Relaxed structures from a DFT study of an adlayer of N(CH3)2 on Al/Co-terminated CoAl(110)

They can include metastable forms and reference structures, such as a clean host or a free molecule. Learned potentials proposed many of the starting structures, and made any amorphous part.

A slab (Al32C2Co32H6N), relaxed in rev-vdW-DF2 with the first 32 atoms held:
73
Lattice="9.8332 0 0 -3.2777 9.2708 0 0 0 25" pbc="T T F"
Al 0 0 6
Co 2.458 0 6
Al 4.917 0 6
Co 7.375 0 6
Co -0.819 2.318 6
Al 1.639 2.318 6
Co 4.097 2.318 6
Al 6.555 2.318 6
Al -1.639 4.635 6
Co 0.819 4.635 6
Al 3.278 4.635 6
Co 5.736 4.635 6
Co -2.458 6.953 6
Al 0 6.953 6
Co 2.458 6.953 6
Al 4.917 6.953 6
Co 0.819 1.159 8.007
Al 3.278 1.159 8.007
Co 5.736 1.159 8.007
Al 8.194 1.159 8.007
Al 0 3.477 8.007
Co 2.458 3.477 8.007
Al 4.917 3.477 8.007
Co 7.375 3.477 8.007
Co -0.819 5.794 8.007
Al 1.639 5.794 8.007
Co 4.097 5.794 8.007
Al 6.555 5.794 8.007
Al -1.639 8.112 8.007
Co 0.819 8.112 8.007
Al 3.278 8.112 8.007
Co 5.736 8.112 8.007
Al 4.908 -0.001 10.022
Co -0.809 2.32 9.98
Al 1.64 2.312 10.005
Co 4.092 2.316 9.987
Al 6.557 2.319 9.99
Al -1.632 4.637 10.016
Co 0.821 4.633 9.993
Al 3.272 4.626 10.019
Co 5.731 4.636 9.995
Al 0.005 6.953 10.007
Co 2.482 6.961 10.035
Al 4.921 6.959 10.032
Co 7.368 6.969 10.005
Co -0.824 9.267 10.001
Co 4.091 9.253 10.023
Al 6.552 9.261 10.052
Co 0.85 1.19 11.947
Co 5.76 1.188 11.909
Co 2.443 3.437 11.936
Co 7.374 3.448 11.926
Co 4.149 5.739 11.943
Co -0.788 5.808 11.938
Co 0.809 8.083 11.942
Al 8.226 1.174 12.028
Al 3.307 1.136 12.14
Al 4.915 3.445 12.112
Al -0.009 3.489 12.141
Al 6.632 5.742 12.072
Al 1.653 5.776 12.1
Co 5.718 8.001 12.06
Al -1.654 8.118 12.148
Al 3.22 8.184 12.267
H 4.08 5.792 13.744
N 4.52 7.95 13.723
H 7.937 0.707 14.383
C 4.437 6.649 14.397
H 5.403 6.338 14.834
C 4.773 8.954 14.773
H 3.672 6.675 15.198
H 5.793 8.854 15.18
H 4.041 8.837 15.594

A slab (Al32C2Co32H6N), relaxed in rev-vdW-DF2 with the first 32 atoms held:
73
Lattice="9.8332 0 0 -3.2777 9.2708 0 0 0 25" pbc="T T F"
Al 0 0 6
Co 2.458 0 6
Al 4.917 0 6
Co 7.375 0 6
Co -0.819 2.318 6
Al 1.639 2.318 6
Co 4.097 2.318 6
Al 6.555 2.318 6
Al -1.639 4.635 6
Co 0.819 4.635 6
Al 3.278 4.635 6
Co 5.736 4.635 6
Co -2.458 6.953 6
Al 0 6.953 6
Co 2.458 6.953 6
Al 4.917 6.953 6
Co 0.819 1.159 8.007
Al 3.278 1.159 8.007
Co 5.736 1.159 8.007
Al 8.194 1.159 8.007
Al 0 3.477 8.007
Co 2.458 3.477 8.007
Al 4.917 3.477 8.007
Co 7.375 3.477 8.007
Co -0.819 5.794 8.007
Al 1.639 5.794 8.007
Co 4.097 5.794 8.007
Al 6.555 5.794 8.007
Al -1.639 8.112 8.007
Co 0.819 8.112 8.007
Al 3.278 8.112 8.007
Co 5.736 8.112 8.007
Co 2.441 0 10.001
Al 4.893 0.017 10.012
Co -0.814 2.301 10.002
Al 1.639 2.318 10.018
Co 4.092 2.334 10.002
Al 6.555 2.318 9.991
Al -1.616 4.619 10.012
Co 0.837 4.636 10.002
Co 5.725 4.638 9.99
Co 2.464 6.944 9.99
Al 0 6.953 9.991
Al 4.917 6.953 10.047
Co 7.369 6.963 9.99
Co 4.108 9.269 9.99
Al 3.287 4.649 10.071
Al 6.546 9.258 10.071
Co 5.754 1.223 11.924
Co 7.357 3.412 11.923
Co -0.764 5.832 11.923
Co 0.765 8.074 11.923
Co 0.837 1.183 11.969
Co 2.441 3.452 11.968
Al 6.672 5.712 11.975
Al 3.162 8.194 11.975
Al 3.304 1.141 12.134
Al 8.219 1.115 12.149
Al -0.026 3.495 12.134
Al 4.892 3.52 12.149
Al 1.688 5.786 12.15
Co 4.196 5.934 12.149
Co 5.638 7.971 12.149
Al -1.687 8.12 12.149
N 4.917 6.953 13.735
H 6.66 5.719 14.165
H 3.172 8.185 14.165
C 5.858 6.286 14.669
C 3.975 7.619 14.668
H 5.314 5.567 15.308
H 3.481 6.869 15.311
H 6.353 7.036 15.311
H 4.518 8.339 15.307

A slab (Al32C4Co32H12N2), relaxed in rev-vdW-DF2 with the first 32 atoms held:
82
Lattice="9.8332 0 0 -3.2777 9.2708 0 0 0 25" pbc="T T F"
Al 0 0 6
Co 2.458 0 6
Al 4.917 0 6
Co 7.375 0 6
Co -0.819 2.318 6
Al 1.639 2.318 6
Co 4.097 2.318 6
Al 6.555 2.318 6
Al -1.639 4.635 6
Co 0.819 4.635 6
Al 3.278 4.635 6
Co 5.736 4.635 6
Co -2.458 6.953 6
Al 0 6.953 6
Co 2.458 6.953 6
Al 4.917 6.953 6
Co 0.819 1.159 8.007
Al 3.278 1.159 8.007
Co 5.736 1.159 8.007
Al 8.194 1.159 8.007
Al 0 3.477 8.007
Co 2.458 3.477 8.007
Al 4.917 3.477 8.007
Co 7.375 3.477 8.007
Co -0.819 5.794 8.007
Al 1.639 5.794 8.007
Co 4.097 5.794 8.007
Al 6.555 5.794 8.007
Al -1.639 8.112 8.007
Co 0.819 8.112 8.007
Al 3.278 8.112 8.007
Co 5.736 8.112 8.007
Co 2.455 0.021 10.039
Co -0.806 2.316 9.977
Al 1.644 2.318 10.024
Co 4.077 2.303 10.01
Al 6.557 2.32 9.969
Al -1.633 4.644 10.008
Co 0.838 4.631 9.998
Al 3.265 4.617 10.04
Co 5.731 4.647 9.977
Al 0.004 6.959 10.003
Co 2.479 6.957 10.039
Al 4.915 6.958 10.024
Co 7.365 6.968 9.998
Co 4.09 9.246 10.01
Al 1.634 9.263 10.024
Al 6.543 9.252 10.04
Co 0.763 1.19 11.938
Co 5.77 1.206 11.883
Co 7.359 3.454 11.909
Co -0.796 5.827 11.932
Co 4.146 5.751 11.938
Co 0.797 8.079 11.947
Al 8.186 1.175 12.008
Al 4.935 3.474 12.007
Co 2.36 3.407 12.05
Al -0.069 3.531 12.067
Al 6.63 5.747 12.067
Al 1.648 5.773 12.113
Co 5.704 7.995 12.05
Al -1.661 8.113 12.113
Al 3.382 1.119 12.266
Al 3.207 8.197 12.268
H 0.823 1.148 13.741
N 2.713 2.271 13.725
H 4.083 5.794 13.742
N 4.519 7.949 13.726
H 7.962 0.703 14.38
C 1.516 1.758 14.4
H 4.573 3.091 14.377
C 4.432 6.648 14.401
H 0.905 2.566 14.844
C 3.574 2.841 14.773
H 5.397 6.339 14.842
C 4.776 8.948 14.774
H 1.797 1.039 15.198
H 3.127 3.758 15.199
H 3.662 6.675 15.2
H 5.79 8.826 15.198
H 3.723 2.108 15.588
H 4.036 8.848 15.592

A slab (Al32C4Co32H12N2), relaxed in rev-vdW-DF2 with the first 32 atoms held:
82
Lattice="9.8332 0 0 -3.2777 9.2708 0 0 0 25" pbc="T T F"
Al 0 0 6
Co 2.458 0 6
Al 4.917 0 6
Co 7.375 0 6
Co -0.819 2.318 6
Al 1.639 2.318 6
Co 4.097 2.318 6
Al 6.555 2.318 6
Al -1.639 4.635 6
Co 0.819 4.635 6
Al 3.278 4.635 6
Co 5.736 4.635 6
Co -2.458 6.953 6
Al 0 6.953 6
Co 2.458 6.953 6
Al 4.917 6.953 6
Co 0.819 1.159 8.007
Al 3.278 1.159 8.007
Co 5.736 1.159 8.007
Al 8.194 1.159 8.007
Al 0 3.477 8.007
Co 2.458 3.477 8.007
Al 4.917 3.477 8.007
Co 7.375 3.477 8.007
Co -0.819 5.794 8.007
Al 1.639 5.794 8.007
Co 4.097 5.794 8.007
Al 6.555 5.794 8.007
Al -1.639 8.112 8.007
Co 0.819 8.112 8.007
Al 3.278 8.112 8.007
Co 5.736 8.112 8.007
Al -0.002 0.007 10.026
Al 4.916 0.007 9.984
Co -0.805 2.31 9.992
Al 1.622 2.302 10.042
Al 6.555 2.319 10.014
Co 4.096 2.353 10.013
Al -1.64 4.642 9.984
Co 0.819 4.626 9.997
Al 3.275 4.642 10.026
Co 5.718 4.625 10.017
Co 2.472 6.946 9.992
Al 4.899 6.937 10.042
Co -2.459 6.989 10.013
Al 0 6.954 10.014
Co -0.838 9.261 10.017
Co 4.097 9.262 9.997
Co 5.695 1.146 11.926
Co 2.391 3.516 11.943
Co 7.386 3.532 11.904
Co -0.861 5.781 11.926
Co 0.83 8.167 11.904
Co 5.669 8.152 11.943
Al 3.274 1.195 12.007
Al 6.552 5.83 12.007
Co 0.702 1.101 12.052
Al 8.102 1.223 12.068
Al -0.032 3.463 12.12
Co 3.98 5.737 12.052
Al 1.547 5.859 12.067
Al 3.245 8.098 12.12
Al 5.003 3.457 12.265
Al -1.553 8.093 12.265
H 2.467 3.453 13.745
N 4.342 4.601 13.728
H 5.745 8.091 13.746
N -2.213 9.237 13.728
H 2.921 0.791 14.379
C 3.147 4.082 14.402
H 6.198 5.427 14.38
C 6.425 8.718 14.403
H 9.08 0.251 14.835
C 1.922 0.542 14.774
H 2.523 4.886 14.833
C 5.199 5.178 14.774
H 1.473 1.459 15.196
H 3.433 3.379 15.211
H 4.748 6.094 15.196
H 6.712 8.014 15.211
H 5.348 4.448 15.594
H -1.206 9.083 15.594

A slab (Al32C4Co32H12N2), relaxed in rev-vdW-DF2 with the first 32 atoms held:
82
Lattice="9.8332 0 0 -3.2777 9.2708 0 0 0 25" pbc="T T F"
Al 0 0 6
Co 2.458 0 6
Al 4.917 0 6
Co 7.375 0 6
Co -0.819 2.318 6
Al 1.639 2.318 6
Co 4.097 2.318 6
Al 6.555 2.318 6
Al -1.639 4.635 6
Co 0.819 4.635 6
Al 3.278 4.635 6
Co 5.736 4.635 6
Co -2.458 6.953 6
Al 0 6.953 6
Co 2.458 6.953 6
Al 4.917 6.953 6
Co 0.819 1.159 8.007
Al 3.278 1.159 8.007
Co 5.736 1.159 8.007
Al 8.194 1.159 8.007
Al 0 3.477 8.007
Co 2.458 3.477 8.007
Al 4.917 3.477 8.007
Co 7.375 3.477 8.007
Co -0.819 5.794 8.007
Al 1.639 5.794 8.007
Co 4.097 5.794 8.007
Al 6.555 5.794 8.007
Al -1.639 8.112 8.007
Co 0.819 8.112 8.007
Al 3.278 8.112 8.007
Co 5.736 8.112 8.007
Al 0.004 0.009 10.037
Al 4.928 0.009 10.006
Co 7.397 0.012 10.02
Al 1.637 2.299 10.045
Co 4.095 2.313 9.997
Al 6.551 2.316 10.007
Co 9.01 2.303 10.024
Al -1.629 4.643 10.018
Co 0.814 4.639 9.983
Al 3.282 4.625 10.002
Co 5.732 4.622 9.967
Al 4.914 6.944 9.995
Co -2.442 6.962 10.017
Al 0.003 6.95 10.026
Co 2.462 6.957 9.986
Co -0.828 9.262 10.041
Co 5.753 1.156 11.937
Co 2.492 3.479 11.941
Co 7.373 3.469 11.905
Co 4.11 5.762 11.926
Co 5.766 8.04 11.909
Co 0.902 8.104 11.919
Al 0.027 3.496 12.018
Al 6.544 5.739 11.995
Co -0.706 5.809 12.035
Co 0.818 1.059 12.065
Al 3.278 1.156 12.116
Al 4.931 3.457 12.146
Al 1.713 5.761 12.063
Al 3.32 8.104 12.084
Al -1.63 8.058 12.216
Al 8.162 1.211 12.26
N 9.439 1.05 13.74
N -1.072 6.897 13.734
H 0.775 8.051 13.795
H 5.832 8.172 13.799
H -0.278 3.099 14.334
H 6.928 5.986 14.357
C 0.115 7.402 14.438
C 6.074 9.048 14.465
C -1.899 6.219 14.743
C -0.172 2.087 14.759
H 0.748 6.587 14.836
H -2.811 8.807 14.976
H -1.439 5.267 15.06
H 0.84 2.006 15.195
H 5.258 9.077 15.215
H -0.182 8.066 15.276
H 8.911 1.996 15.569
H -2.024 6.858 15.638

A slab (Al32C4Co32H12N2), relaxed in rev-vdW-DF2 with the first 32 atoms held:
82
Lattice="9.8332 0 0 -3.2777 9.2708 0 0 0 25" pbc="T T F"
Al 0 0 6
Co 2.458 0 6
Al 4.917 0 6
Co 7.375 0 6
Co -0.819 2.318 6
Al 1.639 2.318 6
Co 4.097 2.318 6
Al 6.555 2.318 6
Al -1.639 4.635 6
Co 0.819 4.635 6
Al 3.278 4.635 6
Co 5.736 4.635 6
Co -2.458 6.953 6
Al 0 6.953 6
Co 2.458 6.953 6
Al 4.917 6.953 6
Co 0.819 1.159 8.007
Al 3.278 1.159 8.007
Co 5.736 1.159 8.007
Al 8.194 1.159 8.007
Al 0 3.477 8.007
Co 2.458 3.477 8.007
Al 4.917 3.477 8.007
Co 7.375 3.477 8.007
Co -0.819 5.794 8.007
Al 1.639 5.794 8.007
Co 4.097 5.794 8.007
Al 6.555 5.794 8.007
Al -1.639 8.112 8.007
Co 0.819 8.112 8.007
Al 3.278 8.112 8.007
Co 5.736 8.112 8.007
Co 2.468 0.026 10.012
Al 1.651 2.325 10.027
Co 4.084 2.305 10.02
Al 6.549 2.309 9.99
Co 9.009 2.312 9.982
Al -1.636 4.649 10.027
Al 3.276 4.628 10.045
Co 0.831 4.652 10.008
Co 5.757 4.654 10.012
Al -0.006 6.949 10.045
Co 2.452 6.944 10.004
Co 7.367 6.937 10.02
Al 4.904 6.952 10.008
Al 1.642 9.258 10.008
Co 4.092 9.263 9.972
Al 6.549 9.262 9.99
Co 5.735 1.149 11.905
Co 0.758 1.157 11.912
Co 7.393 3.419 11.912
Co 4.111 5.809 11.947
Co 0.828 8.13 11.947
Co 5.727 8.108 11.905
Al -0.002 3.474 11.995
Al 4.937 3.495 12.007
Al -1.629 8.138 12.007
Al 8.162 1.114 12.075
Co 2.389 3.432 12.064
Co -0.839 5.714 12.065
Al 3.277 8.111 12.139
Al 1.637 5.791 12.15
Al 3.352 1.145 12.284
Al 6.517 5.86 12.284
H 0.836 1.244 13.796
N 2.734 2.305 13.752
H 7.449 3.52 13.797
N 7.816 5.665 13.752
H 4.631 3.069 14.36
H -1.93 7.707 14.36
C 1.54 1.823 14.456
C 7.759 4.378 14.457
C 3.629 2.871 14.774
C -1.783 6.696 14.774
H 0.956 2.65 14.9
H -1.099 4.104 14.902
H 3.23 3.821 15.173
H -0.755 6.637 15.174
H 1.823 1.115 15.262
H 6.997 4.409 15.262
H 3.758 2.153 15.607
H 7.33 6.579 15.607

A slab (Al32C6Co32H18N3), relaxed in rev-vdW-DF2 with the first 32 atoms held:
91
Lattice="9.8332 0 0 -3.2777 9.2708 0 0 0 25" pbc="T T F"
Al 0 0 6
Co 2.458 0 6
Al 4.917 0 6
Co 7.375 0 6
Co -0.819 2.318 6
Al 1.639 2.318 6
Co 4.097 2.318 6
Al 6.555 2.318 6
Al -1.639 4.635 6
Co 0.819 4.635 6
Al 3.278 4.635 6
Co 5.736 4.635 6
Co -2.458 6.953 6
Al 0 6.953 6
Co 2.458 6.953 6
Al 4.917 6.953 6
Co 0.819 1.159 8.007
Al 3.278 1.159 8.007
Co 5.736 1.159 8.007
Al 8.194 1.159 8.007
Al 0 3.477 8.007
Co 2.458 3.477 8.007
Al 4.917 3.477 8.007
Co 7.375 3.477 8.007
Co -0.819 5.794 8.007
Al 1.639 5.794 8.007
Co 4.097 5.794 8.007
Al 6.555 5.794 8.007
Al -1.639 8.112 8.007
Co 0.819 8.112 8.007
Al 3.278 8.112 8.007
Co 5.736 8.112 8.007
Al 0.007 0.006 10.03
Al 4.928 0.007 9.984
Co 7.407 0.015 9.997
Al 1.629 2.289 10.035
Co 4.088 2.311 9.991
Al 6.557 2.315 9.999
Co 9.012 2.303 10.018
Al -1.622 4.646 10.013
Co 0.835 4.649 10.015
Al 3.283 4.63 10.017
Co 5.724 4.635 9.969
Al -0.001 6.95 10.032
Co 2.461 6.934 10.01
Al 4.91 6.934 10.016
Co -2.445 6.961 10.019
Co -0.833 9.261 10.026
Co 5.758 1.137 11.924
Co 2.51 3.415 11.926
Co 7.395 3.47 11.896
Co 0.912 8.128 11.888
Co 5.771 8.055 11.909
Al 0.028 3.494 12.002
Co 4.116 5.661 12.028
Al 6.542 5.74 11.986
Co -0.714 5.795 12.04
Al 3.332 8.137 11.991
Co 0.818 1.045 12.056
Al 3.287 1.118 12.104
Al 4.989 3.404 12.062
Al 1.693 5.823 12.199
Al -1.614 8.046 12.22
Al 8.164 1.219 12.258
N 9.446 1.049 13.738
N 2.959 5.646 13.726
H 2.436 3.524 13.762
N -1.142 6.872 13.755
H 5.803 8.177 13.783
H 0.732 7.921 13.894
H -0.236 3.092 14.337
H 6.818 5.981 14.299
C 2.847 4.354 14.412
H 3.222 7.664 14.367
C 0.011 7.35 14.529
C 6.064 9.046 14.454
C -2.015 6.189 14.719
C 3.324 6.633 14.748
C -0.16 2.076 14.762
H 3.815 4.002 14.816
H -1.583 5.222 15.032
H 0.563 6.511 14.991
H -2.822 8.784 14.958
H 4.369 6.494 15.081
H 0.842 1.966 15.219
H 2.116 4.419 15.246
H 5.254 9.087 15.211
H -0.316 8.043 15.333
H 8.909 2.002 15.561
H 2.668 6.541 15.636
H -2.163 6.812 15.624

A slab (Al32C6Co32H18N3), relaxed in rev-vdW-DF2 with the first 32 atoms held:
91
Lattice="9.8332 0 0 -3.2777 9.2708 0 0 0 25" pbc="T T F"
Al 0 0 6
Co 2.458 0 6
Al 4.917 0 6
Co 7.375 0 6
Co -0.819 2.318 6
Al 1.639 2.318 6
Co 4.097 2.318 6
Al 6.555 2.318 6
Al -1.639 4.635 6
Co 0.819 4.635 6
Al 3.278 4.635 6
Co 5.736 4.635 6
Co -2.458 6.953 6
Al 0 6.953 6
Co 2.458 6.953 6
Al 4.917 6.953 6
Co 0.819 1.159 8.007
Al 3.278 1.159 8.007
Co 5.736 1.159 8.007
Al 8.194 1.159 8.007
Al 0 3.477 8.007
Co 2.458 3.477 8.007
Al 4.917 3.477 8.007
Co 7.375 3.477 8.007
Co -0.819 5.794 8.007
Al 1.639 5.794 8.007
Co 4.097 5.794 8.007
Al 6.555 5.794 8.007
Al -1.639 8.112 8.007
Co 0.819 8.112 8.007
Al 3.278 8.112 8.007
Co 5.736 8.112 8.007
Co 2.452 0.015 10.039
Co -0.806 2.339 10.009
Al 1.646 2.313 10.026
Co 4.077 2.298 9.992
Al 6.55 2.31 9.964
Al -1.626 4.649 10.019
Co 0.822 4.621 10.025
Al 3.262 4.616 10.017
Co 5.729 4.642 9.964
Co -2.45 6.971 10.003
Al -0.004 6.95 10.038
Co 2.477 6.966 10.014
Al 4.914 6.966 10.017
Co 4.09 9.247 10.004
Al 1.63 9.263 10.009
Al 6.542 9.262 10.039
Co 0.745 1.197 11.946
Co 5.744 1.181 11.877
Co 7.301 3.473 11.884
Co 4.118 5.756 11.916
Co 0.819 8.116 11.945
Al 8.164 1.18 11.987
Co 2.38 3.418 12.021
Al 4.898 3.463 11.975
Al 1.662 5.806 12.007
Al 6.55 5.792 11.988
Co -0.901 5.776 12.06
Co 5.699 8.023 12.055
Al -1.653 8.114 12.113
Al -0.014 3.531 12.206
Al 3.364 1.132 12.257
Al 3.22 8.197 12.28
H 0.851 1.104 13.746
N 2.711 2.271 13.729
N 4.528 7.972 13.748
H 7.382 3.605 13.834
N -0.554 4.636 13.762
H 4.138 5.824 13.773
H 1.354 5.383 14.349
H 7.938 0.735 14.369
C 1.533 1.723 14.408
H 4.577 3.08 14.361
C 4.452 6.68 14.439
C 8.084 4.188 14.486
C 3.583 2.83 14.771
C 0.339 5.242 14.758
C 4.767 8.988 14.781
H 0.906 2.503 14.876
H 7.511 5.036 14.91
H 5.42 6.392 14.892
H -0.034 6.228 15.088
H 1.839 0.997 15.191
H 3.15 3.746 15.212
H 3.681 6.709 15.238
H 5.782 8.891 15.21
H 8.362 3.504 15.315
H 3.742 2.09 15.58
H 0.431 4.585 15.647
H 4.026 8.889 15.599

A slab (Al32C6Co32H18N3), relaxed in rev-vdW-DF2 with the first 32 atoms held:
91
Lattice="9.8332 0 0 -3.2777 9.2708 0 0 0 25" pbc="T T F"
Al 0 0 6
Co 2.458 0 6
Al 4.917 0 6
Co 7.375 0 6
Co -0.819 2.318 6
Al 1.639 2.318 6
Co 4.097 2.318 6
Al 6.555 2.318 6
Al -1.639 4.635 6
Co 0.819 4.635 6
Al 3.278 4.635 6
Co 5.736 4.635 6
Co -2.458 6.953 6
Al 0 6.953 6
Co 2.458 6.953 6
Al 4.917 6.953 6
Co 0.819 1.159 8.007
Al 3.278 1.159 8.007
Co 5.736 1.159 8.007
Al 8.194 1.159 8.007
Al 0 3.477 8.007
Co 2.458 3.477 8.007
Al 4.917 3.477 8.007
Co 7.375 3.477 8.007
Co -0.819 5.794 8.007
Al 1.639 5.794 8.007
Co 4.097 5.794 8.007
Al 6.555 5.794 8.007
Al -1.639 8.112 8.007
Co 0.819 8.112 8.007
Al 3.278 8.112 8.007
Co 5.736 8.112 8.007
Al 0.001 0.003 10.021
Co 2.476 0.01 10.029
Al 4.916 0.006 10.005
Co 7.379 0.022 10.025
Al 1.641 2.323 10.015
Co 4.093 2.301 9.998
Al 6.54 2.3 10.043
Al -1.633 4.626 10.021
Co 0.802 4.622 10.003
Al 3.286 4.64 9.957
Co 5.752 4.638 9.977
Al -0.01 6.929 10.024
Co 7.375 6.948 10.001
Co 2.454 6.958 9.962
Al 4.931 6.965 10.03
Co 9.011 2.312 10.088
Co 0.882 1.126 11.946
Co 7.334 3.495 11.944
Co 2.515 3.55 11.874
Co 4.07 5.746 11.911
Co 0.874 8.063 11.919
Co 5.686 1.02 12.031
Al 4.93 3.487 12.006
Co -0.908 5.713 12.045
Al 1.654 5.795 12.007
Al -1.57 8.043 12.032
Al 3.331 8.039 11.983
Co 5.852 8.182 12.048
Al 6.484 5.844 12.072
Al 8.096 1.152 12.223
Al 3.254 1.264 12.198
Al 0.109 3.464 12.201
N 8.797 0.055 13.724
N 4.468 0.989 13.723
H 0.82 1.237 13.737
H 7.391 3.46 13.749
N -0.541 4.56 13.724
H 0.766 8.104 13.736
C 0.157 0.583 14.388
H 4.665 3.014 14.369
C 8.085 4.075 14.401
H 1.324 5.368 14.375
H 3.763 8.321 14.365
C 0.997 8.98 14.412
C 4.718 1.989 14.77
H 7.482 4.901 14.825
C 0.322 5.13 14.769
C 4.712 8.693 14.774
H -2.483 9.05 14.804
H 1.879 8.682 15.005
H 0.125 9.033 15.097
H -0.126 1.267 15.218
H 5.715 1.845 15.229
H 8.35 3.376 15.223
H -0.119 6.052 15.191
H 5.242 7.827 15.212
H 7.762 0.147 15.583
H 3.952 1.913 15.568
H 0.463 4.4 15.592

A slab (Al32C6Co32H18N3), relaxed in rev-vdW-DF2 with the first 32 atoms held:
91
Lattice="9.8332 0 0 -3.2777 9.2708 0 0 0 25" pbc="T T F"
Al 0 0 6
Co 2.458 0 6
Al 4.917 0 6
Co 7.375 0 6
Co -0.819 2.318 6
Al 1.639 2.318 6
Co 4.097 2.318 6
Al 6.555 2.318 6
Al -1.639 4.635 6
Co 0.819 4.635 6
Al 3.278 4.635 6
Co 5.736 4.635 6
Co -2.458 6.953 6
Al 0 6.953 6
Co 2.458 6.953 6
Al 4.917 6.953 6
Co 0.819 1.159 8.007
Al 3.278 1.159 8.007
Co 5.736 1.159 8.007
Al 8.194 1.159 8.007
Al 0 3.477 8.007
Co 2.458 3.477 8.007
Al 4.917 3.477 8.007
Co 7.375 3.477 8.007
Co -0.819 5.794 8.007
Al 1.639 5.794 8.007
Co 4.097 5.794 8.007
Al 6.555 5.794 8.007
Al -1.639 8.112 8.007
Co 0.819 8.112 8.007
Al 3.278 8.112 8.007
Co 5.736 8.112 8.007
Co 2.457 0.015 10.03
Al 9.827 0.002 9.987
Co -0.82 2.35 10.008
Al 1.645 2.325 10.025
Co 4.098 2.298 10.013
Al 6.538 2.301 10.016
Al -1.641 4.649 10.019
Co 0.818 4.628 10.022
Al 3.265 4.631 10.02
Co 5.733 4.636 9.976
Co -2.447 6.948 9.983
Al -0.018 6.944 10.037
Co 2.452 6.981 10.013
Al 4.911 6.953 9.997
Al 1.64 9.269 10.027
Co 4.08 9.255 10
Co 0.718 1.195 11.92
Co 7.291 3.513 11.921
Co 4.075 5.82 11.926
Co 0.735 8.148 11.944
Co 5.714 8.14 11.896
Co 5.651 1.115 12.018
Al 8.156 1.183 11.975
Co 2.369 3.463 12.02
Al 4.889 3.496 12
Co -0.955 5.772 12.045
Al 1.647 5.821 12.011
Al 6.468 5.858 12.06
Al -1.694 8.11 12.072
Al 3.26 1.21 12.18
Al -0.014 3.541 12.186
Al 3.341 8.105 12.26
N 2.692 2.284 13.734
H 7.367 3.459 13.747
N -0.615 4.623 13.736
N 2.708 9.245 13.734
H 0.843 1.125 13.759
H 0.852 8.08 13.756
H 7.851 0.79 14.354
C 1.506 1.762 14.419
H 4.565 3.074 14.365
C 8.019 4.112 14.405
H 1.226 5.473 14.387
C 1.536 8.694 14.42
C 6.862 0.534 14.77
C 3.548 2.9 14.757
H 7.376 4.918 14.805
C 0.215 5.25 14.77
H 4.186 0.201 14.889
H 0.873 2.557 14.852
H 3.146 3.872 15.093
H -0.238 6.193 15.128
H 1.799 1.067 15.235
H 6.427 1.448 15.217
H 8.298 3.436 15.242
H 1.85 7.973 15.204
H 3.641 2.236 15.64
H 0.332 4.574 15.642
H 3.753 9.065 15.578

A slab (Al32C8Co32H24N4), relaxed in rev-vdW-DF2 with the first 32 atoms held:
100
Lattice="9.8332 0 0 -3.2777 9.2708 0 0 0 25" pbc="T T F"
Al 0 0 6
Co 2.458 0 6
Al 4.917 0 6
Co 7.375 0 6
Co -0.819 2.318 6
Al 1.639 2.318 6
Co 4.097 2.318 6
Al 6.555 2.318 6
Al -1.639 4.635 6
Co 0.819 4.635 6
Al 3.278 4.635 6
Co 5.736 4.635 6
Co -2.458 6.953 6
Al 0 6.953 6
Co 2.458 6.953 6
Al 4.917 6.953 6
Co 0.819 1.159 8.007
Al 3.278 1.159 8.007
Co 5.736 1.159 8.007
Al 8.194 1.159 8.007
Al 0 3.477 8.007
Co 2.458 3.477 8.007
Al 4.917 3.477 8.007
Co 7.375 3.477 8.007
Co -0.819 5.794 8.007
Al 1.639 5.794 8.007
Co 4.097 5.794 8.007
Al 6.555 5.794 8.007
Al -1.639 8.112 8.007
Co 0.819 8.112 8.007
Al 3.278 8.112 8.007
Co 5.736 8.112 8.007
Al 0.005 -0.001 10.019
Al 4.939 0.015 10.009
Co 7.391 0.019 9.999
Al 1.632 2.292 10.009
Co 4.111 2.32 10.012
Al 6.558 2.313 10.019
Co 9.016 2.304 10.012
Al 3.283 4.635 10.019
Co 5.724 4.614 9.999
Al -1.617 4.651 10.009
Co 0.836 4.654 9.999
Al 0.002 6.948 10.019
Co 2.461 6.94 10.012
Al 4.91 6.927 10.009
Co -2.445 6.955 10.012
Co -0.832 9.249 9.999
Co 2.489 3.406 11.894
Co 7.452 3.471 11.894
Co 5.767 8.041 11.894
Co 0.896 8.107 11.893
Co 0.849 1.039 12.028
Al 3.267 1.1 11.984
Co 5.859 1.171 12.029
Al 0.052 3.506 11.984
Co 4.127 5.674 12.029
Al 6.544 5.735 11.984
Co -0.697 5.806 12.029
Al 3.33 8.142 11.984
Al 8.264 1.177 12.191
Al 4.923 3.404 12.191
Al 1.709 5.812 12.191
Al -1.632 8.04 12.191
N -0.324 1.066 13.736
N 5.442 2.267 13.736
N 2.954 5.702 13.736
N -1.113 6.903 13.736
H 7.299 3.378 13.803
H 2.524 3.581 13.803
H 0.743 8.014 13.803
H 5.802 8.216 13.803
H 3.617 1.33 14.332
H -0.049 3.099 14.332
H 6.895 5.965 14.332
H 3.228 7.735 14.332
C 6.596 2.801 14.464
C 2.835 4.436 14.464
C 0.04 7.436 14.464
C 6.113 9.071 14.464
C 4.615 1.583 14.733
C 0.046 2.074 14.733
C -1.941 6.218 14.733
C 3.323 6.71 14.732
H 7.185 1.995 14.939
H 3.791 4.149 14.939
H 0.629 6.631 14.939
H -2.765 8.784 14.939
H 5.093 0.642 15.066
H 1.092 1.938 15.066
H -1.463 5.278 15.066
H 4.369 6.574 15.066
H 6.269 3.512 15.254
H 2.056 4.508 15.254
H -0.287 8.147 15.254
H 5.334 9.143 15.254
H -0.607 2.007 15.627
H 4.461 2.221 15.627
H 2.67 6.642 15.627
H -2.095 6.856 15.627
